Relaxed crystal structures

MgNb3Ru4 (I4/mmm), relaxed in r2SCAN:
{"group": "I4/mmm", "cell": {"a": 4.431, "c": 12.551}, "sites": [["Mg", "2a", 0, 0, 0], ["Nb", "2b", 0, 0, 0.5], ["Nb", "4e", 0, 0, 0.2468], ["Ru", "8g", 0, 0.5, 0.1251]]}

NbRuGe (Pnma), relaxed in r2SCAN:
{"group": "Pnma", "cell": {"a": 6.356, "b": 3.959, "c": 7.379}, "sites": [["Nb", "4c", 0.0215, 0.25, 0.6912], ["Ru", "4c", 0.1481, 0.25, 0.0617], ["Ge", "4c", 0.7635, 0.25, 0.119]]}

Nb4Ru4Si7 (I4/mmm), relaxed in r2SCAN:
{"group": "I4/mmm", "cell": {"a": 12.717, "c": 5.348}, "sites": [["Nb", "8h", 0.1316, 0.1316, 0], ["Nb", "8j", 0.3113, 0.5, 0], ["Ru", "16k", 0.1505, 0.6505, 0.25], ["Si", "4e", 0, 0, 0.2477], ["Si", "8h", 0.2973, 0.2973, 0], ["Si", "8i", 0.2891, 0, 0], ["Si", "8j", 0.093, 0.5, 0]]}

Nb4Ru5Sn4 (P-43m), relaxed in r2SCAN:
{"group": "P-43m", "cell": {"a": 6.228}, "sites": [["Nb", "4e", 0.2536, 0.2536, 0.2536], ["Sn", "4e", 0.7441, 0.7441, 0.7441], ["Ru", "1a", 0, 0, 0], ["Ru", "1b", 0.5, 0.5, 0.5], ["Ru", "3d", 0.5, 0, 0]]}

NbRuB2 (Pnma), relaxed in r2SCAN:
{"group": "Pnma", "cell": {"a": 5.519, "b": 5.135, "c": 6.069}, "sites": [["Nb", "4c", 0.0119, 0.25, 0.6915], ["Ru", "4c", 0.1877, 0.25, 0.1757], ["B", "8d", 0.353, 0.0792, 0.4643]]}

Nb3Ru4Al8 (Fm-3m), relaxed in r2SCAN:
{"group": "Fm-3m", "cell": {"a": 12.157}, "sites": [["Nb", "24e", 0.2096, 0, 0], ["Ru", "4a", 0, 0, 0], ["Ru", "4b", 0.5, 0.5, 0.5], ["Ru", "24d", 0, 0.25, 0.25], ["Al", "32f", 0.1598, 0.1598, 0.1598], ["Al", "32f", 0.3798, 0.3798, 0.3798]]}

Nb7Ru6B8 (Immm), relaxed in r2SCAN:
{"group": "Immm", "cell": {"a": 3.301, "b": 3.101, "c": 48.63}, "sites": [["Nb", "2a", 0, 0, 0], ["Nb", "4i", 0, 0, 0.406], ["Nb", "4j", 0.5, 0, 0.1484], ["Nb", "4i", 0, 0, 0.297], ["Ru", "4i", 0, 0, 0.4707], ["Ru", "4i", 0, 0, 0.063], ["Ru", "4i", 0, 0, 0.2336], ["B", "4i", 0, 0, 0.1107], ["B", "4j", 0.5, 0, 0.3703], ["B", "4j", 0.5, 0, 0.3329], ["B", "4i", 0, 0, 0.1861]]}

Nb7Ru6B8 (Pm), relaxed in r2SCAN:
{"group": "Pm", "cell": {"a": 9.639, "b": 3.128, "c": 9.521, "beta": 120.13}, "sites": [["Nb", "1a", 0, 0, 0], ["Ru", "1a", 0.3278, 0, 0.0731], ["Nb", "1a", 0.9136, 0, 0.2757], ["Nb", "1a", 0.7297, 0, 0.6359], ["Nb", "1a", 0.6409, 0, 0.9143], ["Nb", "1a", 0.0997, 0, 0.7286], ["Nb", "1a", 0.2753, 0, 0.362], ["Nb", "1b", 0.5115, 0.5, 0.3425], ["Ru", "1b", 0.6398, 0.5, 0.1555], ["Ru", "1b", 0.862, 0.5, 0.4938], ["Ru", "1b", 0.4933, 0.5, 0.642], ["Ru", "1b", 0.3734, 0.5, 0.8493], ["Ru", "1b", 0.1632, 0.5, 0.516], ["B", "1b", 0.2185, 0.5, 0.153], ["B", "1b", 0.8501, 0.5, 0.0632], ["B", "1b", 0.9409, 0.5, 0.7791], ["B", "1b", 0.7848, 0.5, 0.8459], ["B", "1b", 0.1533, 0.5, 0.9349], ["B", "1b", 0.0647, 0.5, 0.2182], ["B", "1a", 0.3421, 0, 0.6728], ["B", "1a", 0.6947, 0, 0.348]]}
